Relaxed structures: I41/amd YPO4(100) on P42/mmc PtS(100)

2 cells of YPO4(100) on 4 of PtS(100), with [010] along [010]; the film is strained by +1.7% and +1.3% in the plane and −0.5% along its normal. The learned potential PET-MAD placed the film on the substrate, for up to three pairs of terminations. DFT then relaxed up to 6 Å on each side of the interface, with the rest of the substrate held and the rest of the film rigid, and the same atoms of each slab alone.

The interface (96 O, 24 P, 56 Pt, 56 S and 24 Y atoms), relaxed in r2SCAN+rVV10:
256
Lattice="6.9529 0 0 0 12.2425 0 0 0 57.6" pbc="T T F"
Pt 3.421 9.178 6.6
Pt 6.897 9.178 6.6
S 3.47 1.526 8.01
S 6.947 1.526 8.01
S 3.47 4.583 8.004
S 6.946 4.583 8.004
Pt 1.732 0.006 8.168
Pt 5.209 0.006 8.168
Pt 1.733 6.104 8.163
Pt 5.209 6.104 8.163
S 3.47 7.591 8.165
S 6.946 7.591 8.165
S 3.471 10.763 8.164
S 6.947 10.763 8.164
Pt 3.473 3.057 9.734
Pt 6.95 3.057 9.734
Pt 0 9.179 9.834
Pt 3.476 9.179 9.834
Pt 1.74 0.011 11.532
Pt 5.216 0.011 11.532
S 0.001 1.541 11.5
S 3.478 1.541 11.5
S 0.003 4.578 11.497
S 3.479 4.578 11.497
Pt 1.74 6.108 11.532
Pt 5.216 6.108 11.532
S 0.003 10.728 11.548
S 3.479 10.728 11.548
S 0.001 7.633 11.55
S 3.478 7.633 11.55
Pt 0 3.061 13.248
Pt 3.476 3.061 13.248
Pt 0 9.182 13.248
Pt 3.476 9.182 13.248
Pt 1.738 0 14.986
Pt 5.215 0 14.986
S 0 1.53 14.986
S 3.476 1.53 14.986
S 0 4.591 14.986
S 3.476 4.591 14.986
Pt 1.738 6.121 14.986
Pt 5.215 6.121 14.986
S 0 7.652 14.986
S 3.476 7.652 14.986
S 0 10.712 14.986
S 3.476 10.712 14.986
Pt 0 3.061 16.724
Pt 3.476 3.061 16.724
Pt 0 9.182 16.724
Pt 3.476 9.182 16.724
Pt 1.738 0 18.462
Pt 5.215 0 18.462
S 0 1.53 18.462
S 3.476 1.53 18.462
S 0 4.591 18.462
S 3.476 4.591 18.462
Pt 1.738 6.121 18.462
Pt 5.215 6.121 18.462
S 0 7.652 18.462
S 3.476 7.652 18.462
S 0 10.712 18.462
S 3.476 10.712 18.462
Pt 0 3.061 20.201
Pt 3.476 3.061 20.201
Pt 0 9.182 20.201
Pt 3.476 9.182 20.201
Pt 1.738 0 21.939
Pt 5.215 0 21.939
S 0 1.53 21.939
S 3.476 1.53 21.939
S 0 4.591 21.939
S 3.476 4.591 21.939
Pt 1.738 6.121 21.939
Pt 5.215 6.121 21.939
S 0 7.652 21.939
S 3.476 7.652 21.939
S 0 10.712 21.939
S 3.476 10.712 21.939
Pt 0 3.061 23.677
Pt 3.476 3.061 23.677
Pt 0 9.182 23.677
Pt 3.476 9.182 23.677
S 3.482 1.509 25.376
S 6.949 1.509 25.376
S 3.479 4.604 25.382
S 6.951 4.604 25.382
Pt 1.739 6.124 25.399
Pt 5.215 6.124 25.372
S 3.48 7.654 25.422
S 6.951 7.654 25.422
Pt 1.739 12.225 25.431
Pt 5.215 12.22 25.408
S 0 10.681 25.455
S 3.478 10.681 25.455
Pt 3.502 3.047 27.103
Pt 6.931 3.047 27.103
Pt 3.498 9.148 27.214
Pt 6.935 9.148 27.214
S 3.49 1.471 28.746
S 6.947 1.471 28.746
Pt 1.741 12.24 28.711
S 0.012 4.54 28.837
S 3.47 4.542 28.834
Pt 1.74 6.018 28.758
Pt 5.218 12.238 28.782
Pt 5.217 6.024 28.901
S 0.002 7.565 28.891
S 3.478 7.567 28.893
S 0.005 10.694 28.923
S 3.479 10.694 28.922
Pt 0.213 2.87 30.473
Pt 3.291 2.87 30.475
O 1.765 5.904 31.607
O 5.241 5.417 31.669
O 5.24 11.51 31.654
O 1.767 11.935 31.674
O 0.563 3.847 32.6
O 2.964 3.846 32.6
P 1.764 4.861 32.689
P 5.242 0.278 32.77
O 4.041 1.283 32.761
O 6.443 1.284 32.754
Y 5.24 3.423 32.803
P 5.242 6.423 32.797
O 4.044 7.418 32.787
O 6.441 7.417 32.786
Y 1.766 7.847 32.812
Y 5.243 9.529 32.806
O 0.571 9.916 32.767
O 2.962 9.917 32.77
P 1.766 10.912 32.784
Y 1.765 1.614 32.857
O 1.764 5.676 34.005
O 5.246 11.613 34.042
O 5.243 5.481 34.051
O 1.764 11.825 34.061
O 1.767 2.347 35.006
O 5.243 2.764 35.011
O 1.767 8.434 35.016
O 5.243 8.896 35.015
Y 1.767 0.232 36.231
O 4.031 0.819 36.213
O 6.456 0.822 36.215
P 5.242 1.779 36.209
P 1.768 3.312 36.219
O 0.556 4.269 36.225
O 2.978 4.273 36.222
Y 5.244 4.848 36.224
Y 1.767 6.359 36.217
O 4.032 6.942 36.211
O 6.455 6.945 36.213
P 5.242 7.904 36.206
P 1.768 9.423 36.212
O 0.556 10.38 36.22
O 2.978 10.383 36.218
Y 5.244 10.967 36.22
O 1.773 2.336 37.416
O 5.239 2.743 37.416
O 1.773 8.458 37.416
O 5.239 8.865 37.416
O 5.25 5.396 38.434
O 1.761 5.803 38.434
O 5.25 11.517 38.434
O 1.761 11.924 38.434
P 5.243 0.251 39.631
O 4.032 1.209 39.631
O 6.449 1.215 39.632
Y 1.766 1.772 39.631
Y 5.244 3.306 39.632
O 0.562 3.864 39.632
O 2.979 3.87 39.631
P 1.768 4.828 39.631
P 5.243 6.373 39.631
O 4.032 7.331 39.631
O 6.449 7.336 39.632
Y 1.766 7.894 39.631
Y 5.244 9.427 39.632
O 0.562 9.985 39.632
O 2.979 9.991 39.631
P 1.768 10.949 39.631
O 5.249 5.397 40.828
O 1.762 5.804 40.828
O 5.249 11.518 40.828
O 1.762 11.925 40.828
O 1.773 2.335 41.847
O 5.237 2.743 41.846
O 1.773 8.456 41.847
O 5.237 8.864 41.846
Y 1.768 0.245 43.044
O 4.039 0.803 43.044
O 6.455 0.809 43.043
P 5.245 1.767 43.044
P 1.767 3.312 43.043
O 0.556 4.27 43.043
O 2.973 4.275 43.044
Y 5.243 4.833 43.044
Y 1.768 6.367 43.044
O 4.039 6.924 43.044
O 6.455 6.93 43.043
P 5.245 7.888 43.044
P 1.767 9.433 43.043
O 0.556 10.391 43.043
O 2.973 10.396 43.044
Y 5.243 10.954 43.044
O 1.773 2.336 44.24
O 5.239 2.743 44.24
O 1.773 8.458 44.24
O 5.239 8.865 44.24
O 5.25 5.396 45.259
O 1.761 5.803 45.259
O 5.25 11.517 45.259
O 1.761 11.924 45.259
P 5.245 0.239 46.463
O 4.033 1.196 46.458
O 6.454 1.2 46.461
Y 1.767 1.792 46.464
Y 5.242 3.286 46.463
O 0.556 3.879 46.462
O 2.977 3.88 46.459
P 1.766 4.838 46.463
P 5.245 6.361 46.463
O 4.033 7.318 46.458
O 6.454 7.322 46.461
Y 1.767 7.913 46.464
Y 5.242 9.407 46.463
O 0.556 10 46.462
O 2.977 10.002 46.459
P 1.766 10.96 46.463
O 5.243 5.372 47.657
O 1.766 5.827 47.656
O 5.243 11.494 47.657
O 1.766 11.949 47.656
O 1.77 2.424 48.657
O 5.242 2.651 48.657
O 1.77 8.545 48.657
O 5.242 8.772 48.657
Y 1.768 0.356 49.825
Y 5.244 4.717 49.824
Y 1.768 6.478 49.825
Y 5.244 10.838 49.824
O 6.437 0.731 49.947
P 5.244 1.737 49.939
P 1.768 3.339 49.939
O 0.575 4.345 49.949
O 6.437 6.852 49.947
P 5.244 7.859 49.939
P 1.768 9.46 49.939
O 0.575 10.467 49.949
O 4.052 0.73 49.951
O 2.961 4.346 49.95
O 4.052 6.851 49.951
O 2.961 10.467 49.95
O 1.768 2.318 51.052
O 5.245 2.76 51.053
O 1.768 8.439 51.052
O 5.245 8.881 51.053

The strained slab of I41/amd YPO4(100) alone (96 O, 24 P and 24 Y atoms), relaxed in r2SCAN+rVV10:
144
Lattice="6.9529 0 0 0 12.2425 0 0 0 33.6" pbc="T T F"
O 5.247 5.319 7.088
O 1.771 5.769 7.088
O 5.247 11.44 7.088
O 1.77 11.89 7.088
P 5.247 0.222 8.201
O 4.054 1.23 8.185
O 6.44 1.23 8.185
O 0.578 3.736 8.185
O 2.963 3.736 8.186
P 1.77 4.745 8.201
P 5.247 6.343 8.201
O 4.054 7.351 8.185
O 6.44 7.351 8.185
O 0.578 9.857 8.185
O 2.963 9.858 8.186
P 1.77 10.866 8.201
Y 1.77 1.604 8.31
Y 5.247 3.362 8.31
Y 1.77 7.725 8.31
Y 5.247 9.483 8.31
O 5.248 5.433 9.484
O 1.769 5.654 9.484
O 5.248 11.555 9.484
O 1.769 11.775 9.484
O 1.77 2.256 10.479
O 5.246 2.71 10.479
O 1.77 8.377 10.479
O 5.246 8.832 10.479
Y 1.769 0.171 11.679
O 4.035 0.761 11.675
O 6.457 0.764 11.678
P 5.245 1.722 11.675
P 1.771 3.245 11.675
O 0.559 4.203 11.677
O 2.981 4.206 11.675
Y 5.246 4.796 11.679
Y 1.769 6.292 11.679
O 4.035 6.882 11.675
O 6.457 6.885 11.678
P 5.245 7.843 11.676
P 1.771 9.366 11.675
O 0.559 10.324 11.677
O 2.981 10.327 11.675
Y 5.246 10.917 11.679
O 1.775 2.28 12.879
O 5.241 2.687 12.878
O 1.775 8.402 12.879
O 5.241 8.809 12.878
O 5.252 5.34 13.897
O 1.763 5.747 13.897
O 5.252 11.461 13.897
O 1.763 11.868 13.897
P 5.245 0.195 15.094
O 4.035 1.153 15.094
O 6.452 1.159 15.094
Y 1.768 1.716 15.094
Y 5.246 3.25 15.094
O 0.564 3.807 15.095
O 2.981 3.814 15.094
P 1.77 4.771 15.094
P 5.245 6.316 15.094
O 4.035 7.275 15.094
O 6.452 7.28 15.094
Y 1.768 7.837 15.094
Y 5.246 9.371 15.094
O 0.564 9.929 15.095
O 2.981 9.935 15.094
P 1.77 10.893 15.094
O 5.251 5.341 16.291
O 1.764 5.748 16.291
O 5.251 11.462 16.291
O 1.764 11.869 16.291
O 1.775 2.279 17.309
O 5.239 2.686 17.309
O 1.775 8.4 17.309
O 5.239 8.808 17.309
Y 1.77 0.189 18.506
O 4.041 0.747 18.507
O 6.457 0.753 18.506
P 5.247 1.711 18.506
P 1.769 3.256 18.506
O 0.558 4.214 18.506
O 2.975 4.219 18.506
Y 5.245 4.777 18.506
Y 1.77 6.31 18.506
O 4.041 6.868 18.507
O 6.457 6.874 18.506
P 5.247 7.832 18.506
P 1.769 9.377 18.506
O 0.558 10.335 18.506
O 2.975 10.34 18.506
Y 5.245 10.898 18.506
O 1.775 2.28 19.703
O 5.241 2.687 19.703
O 1.775 8.402 19.703
O 5.241 8.809 19.703
O 5.252 5.34 20.722
O 1.763 5.747 20.721
O 5.252 11.461 20.722
O 1.763 11.868 20.721
P 5.247 0.183 21.926
O 4.035 1.14 21.92
O 6.456 1.144 21.923
Y 1.769 1.736 21.926
Y 5.245 3.23 21.925
O 0.559 3.823 21.925
O 2.979 3.824 21.922
P 1.769 4.782 21.925
P 5.247 6.305 21.926
O 4.035 7.261 21.92
O 6.456 7.266 21.923
Y 1.769 7.857 21.926
Y 5.245 9.351 21.925
O 0.559 9.944 21.925
O 2.979 9.946 21.922
P 1.769 10.904 21.925
O 5.245 5.316 23.12
O 1.769 5.771 23.118
O 5.245 11.438 23.12
O 1.769 11.893 23.118
O 1.772 2.368 24.12
O 5.244 2.595 24.119
O 1.772 8.489 24.12
O 5.244 8.716 24.119
Y 1.77 0.3 25.288
Y 5.246 4.661 25.287
Y 1.77 6.422 25.288
Y 5.246 10.782 25.287
O 4.054 0.674 25.413
O 6.439 0.675 25.41
P 5.246 1.681 25.402
P 1.77 3.282 25.401
O 0.577 4.289 25.411
O 2.963 4.29 25.413
O 4.054 6.795 25.413
O 6.439 6.796 25.41
P 5.246 7.802 25.402
P 1.77 9.404 25.401
O 0.577 10.411 25.411
O 2.963 10.411 25.413
O 1.77 2.261 26.515
O 5.247 2.704 26.515
O 1.77 8.383 26.515
O 5.247 8.825 26.515

The interface (96 O, 24 P, 56 Pt, 56 S and 24 Y atoms), relaxed in r2SCAN+rVV10:
256
Lattice="6.9529 0 0 0 12.2425 0 0 0 60.48" pbc="T T F"
S 3.447 1.509 7.431
S 6.924 1.509 7.431
S 3.447 10.701 7.41
S 6.923 10.701 7.41
Pt 1.708 12.226 7.512
Pt 5.184 12.226 7.512
Pt 3.46 2.962 9.149
Pt 6.937 2.962 9.149
Pt 3.459 9.265 9.145
Pt 6.935 9.265 9.145
S 3.475 4.598 10.817
S 6.952 4.598 10.817
S 3.475 7.639 10.822
S 6.951 7.639 10.822
Pt 1.732 12.237 10.82
Pt 5.208 12.237 10.82
S 3.469 1.513 10.862
S 6.946 1.513 10.862
Pt 1.737 6.119 10.859
Pt 5.213 6.119 10.859
S 3.47 10.718 10.856
S 6.946 10.718 10.856
Pt 3.472 3.064 12.566
Pt 6.949 3.064 12.566
Pt 3.473 9.176 12.566
Pt 6.95 9.176 12.566
Pt 1.738 0 14.296
Pt 5.215 0 14.296
S 0 1.53 14.296
S 3.476 1.53 14.296
S 0 4.591 14.296
S 3.476 4.591 14.296
Pt 1.738 6.121 14.296
Pt 5.215 6.121 14.296
S 0 7.652 14.296
S 3.476 7.652 14.296
S 0 10.712 14.296
S 3.476 10.712 14.296
Pt 0 3.061 16.035
Pt 3.476 3.061 16.035
Pt 0 9.182 16.035
Pt 3.476 9.182 16.035
Pt 1.738 0 17.773
Pt 5.215 0 17.773
S 0 1.53 17.773
S 3.476 1.53 17.773
S 0 4.591 17.773
S 3.476 4.591 17.773
Pt 1.738 6.121 17.773
Pt 5.215 6.121 17.773
S 0 7.652 17.773
S 3.476 7.652 17.773
S 0 10.712 17.773
S 3.476 10.712 17.773
Pt 0 3.061 19.511
Pt 3.476 3.061 19.511
Pt 0 9.182 19.511
Pt 3.476 9.182 19.511
Pt 1.738 0 21.249
Pt 5.215 0 21.249
S 0 1.53 21.249
S 3.476 1.53 21.249
S 0 4.591 21.249
S 3.476 4.591 21.249
Pt 1.738 6.121 21.249
Pt 5.215 6.121 21.249
S 0 7.652 21.249
S 3.476 7.652 21.249
S 0 10.712 21.249
S 3.476 10.712 21.249
Pt 0 3.061 22.988
Pt 3.476 3.061 22.988
Pt 0 9.182 22.988
Pt 3.476 9.182 22.988
Pt 1.738 0 24.726
Pt 5.215 0 24.726
S 0 1.53 24.726
S 3.476 1.53 24.726
S 0 4.591 24.726
S 3.476 4.591 24.726
Pt 1.738 6.121 24.726
Pt 5.215 6.121 24.726
S 0 7.652 24.726
S 3.476 7.652 24.726
S 0 10.712 24.726
S 3.476 10.712 24.726
Pt 3.472 3.061 26.467
Pt 6.949 3.061 26.467
Pt 3.474 9.18 26.466
Pt 6.947 9.18 26.466
Pt 5.207 0.001 28.106
Pt 1.731 12.238 28.105
S 3.466 1.512 28.19
S 6.949 1.512 28.19
S 3.465 4.586 28.2
S 6.946 4.586 28.2
S 3.47 7.65 28.195
S 6.941 7.65 28.195
S 3.472 10.727 28.192
S 6.943 10.727 28.191
Pt 1.728 6.121 28.328
Pt 5.205 6.115 28.332
Pt 0.002 3.133 29.876
Pt 3.451 3.134 29.876
Pt 3.474 9.1 29.873
Pt 6.931 9.1 29.873
Pt 1.721 6.128 31.411
Pt 5.198 6.103 31.406
S 3.474 7.633 31.543
S 6.921 7.633 31.543
S 3.445 4.597 31.551
S 6.95 4.596 31.551
O 5.19 3.188 33.63
O 1.714 8.966 33.636
O 1.713 2.778 33.658
O 5.189 9.377 33.662
O 3.995 1.192 34.756
O 6.382 1.192 34.759
P 5.189 2.199 34.771
P 1.712 3.805 34.778
O 0.516 4.804 34.769
O 2.908 4.804 34.769
Y 5.189 5.205 34.807
Y 1.712 6.947 34.809
O 3.992 7.348 34.766
O 6.385 7.348 34.767
P 5.188 8.347 34.778
P 1.712 9.954 34.777
O 0.518 10.961 34.761
O 2.906 10.962 34.763
Y 1.712 0.826 34.898
Y 5.189 11.328 34.899
O 5.186 3.129 36.03
O 1.712 9.023 36.034
O 1.712 2.888 36.053
O 5.186 9.262 36.054
O 1.707 0.178 37.044
O 5.185 5.848 37.025
O 1.707 6.302 37.026
O 5.185 11.973 37.045
P 5.185 0.721 38.238
O 3.972 1.677 38.234
O 6.395 1.68 38.233
Y 1.707 2.269 38.246
Y 5.183 3.773 38.227
O 0.497 4.354 38.228
O 2.918 4.357 38.232
P 1.706 5.318 38.224
P 5.185 6.832 38.224
O 3.973 7.793 38.23
O 6.394 7.796 38.23
Y 1.707 8.377 38.229
Y 5.183 9.88 38.246
O 0.496 10.47 38.233
O 2.918 10.474 38.236
P 1.706 11.43 38.237
O 1.701 0.157 39.434
O 5.188 5.872 39.435
O 1.701 6.279 39.434
O 5.188 11.993 39.435
O 1.712 2.81 40.453
O 5.176 3.217 40.453
O 1.712 8.931 40.453
O 5.176 9.338 40.453
O 6.394 1.284 41.65
P 1.706 3.787 41.65
O 0.495 4.745 41.65
Y 5.182 5.308 41.65
O 6.394 7.405 41.65
P 1.706 9.908 41.65
O 0.495 10.866 41.65
Y 5.182 11.429 41.65
Y 1.706 0.72 41.65
O 3.978 1.278 41.651
P 5.184 2.242 41.65
O 2.912 4.75 41.65
Y 1.706 6.841 41.65
O 3.978 7.399 41.651
P 5.184 8.363 41.65
O 2.912 10.871 41.65
O 1.712 2.811 42.847
O 5.178 3.218 42.847
O 1.712 8.932 42.847
O 5.178 9.339 42.847
O 1.7 0.157 43.865
O 5.189 5.87 43.865
O 1.7 6.278 43.865
O 5.189 11.992 43.865
P 5.182 0.726 45.062
O 3.971 1.684 45.062
O 6.388 1.689 45.062
Y 1.705 2.247 45.062
Y 5.183 3.78 45.062
O 0.501 4.338 45.063
O 2.918 4.344 45.062
P 1.707 5.302 45.062
P 5.182 6.847 45.062
O 3.971 7.805 45.062
O 6.388 7.81 45.062
Y 1.705 8.368 45.062
Y 5.183 9.902 45.062
O 0.501 10.459 45.063
O 2.918 10.466 45.062
P 1.707 11.424 45.062
O 1.701 0.157 46.259
O 5.188 5.872 46.259
O 1.701 6.279 46.259
O 5.188 11.993 46.259
O 1.712 2.81 47.278
O 5.176 3.217 47.277
O 1.712 8.931 47.278
O 5.176 9.338 47.277
Y 1.705 0.7 48.481
O 3.972 1.293 48.481
O 6.393 1.294 48.478
P 5.182 2.252 48.481
P 1.707 3.775 48.482
O 0.496 4.732 48.476
O 2.916 4.736 48.479
Y 5.182 5.327 48.482
Y 1.705 6.821 48.481
O 3.972 7.414 48.481
O 6.393 7.416 48.478
P 5.182 8.374 48.481
P 1.707 9.896 48.482
O 0.496 10.853 48.476
O 2.916 10.857 48.479
Y 5.182 11.449 48.482
O 1.705 2.786 49.676
O 5.182 3.241 49.674
O 1.705 8.908 49.676
O 5.182 9.363 49.674
O 1.704 0.065 50.675
O 5.185 5.959 50.676
O 1.704 6.186 50.675
O 5.185 12.08 50.676
Y 1.706 2.131 51.843
Y 5.183 3.892 51.844
Y 1.706 8.252 51.843
Y 5.183 10.013 51.844
P 5.183 0.753 51.957
O 3.99 1.759 51.967
O 6.376 1.76 51.969
O 0.514 4.265 51.969
O 2.9 4.266 51.966
P 1.707 5.272 51.958
P 5.183 6.874 51.957
O 3.99 7.881 51.967
O 6.376 7.881 51.969
O 0.514 10.386 51.969
O 2.9 10.387 51.966
P 1.707 11.394 51.958
O 1.707 0.174 53.071
O 5.184 5.853 53.071
O 1.707 6.295 53.071
O 5.184 11.974 53.071
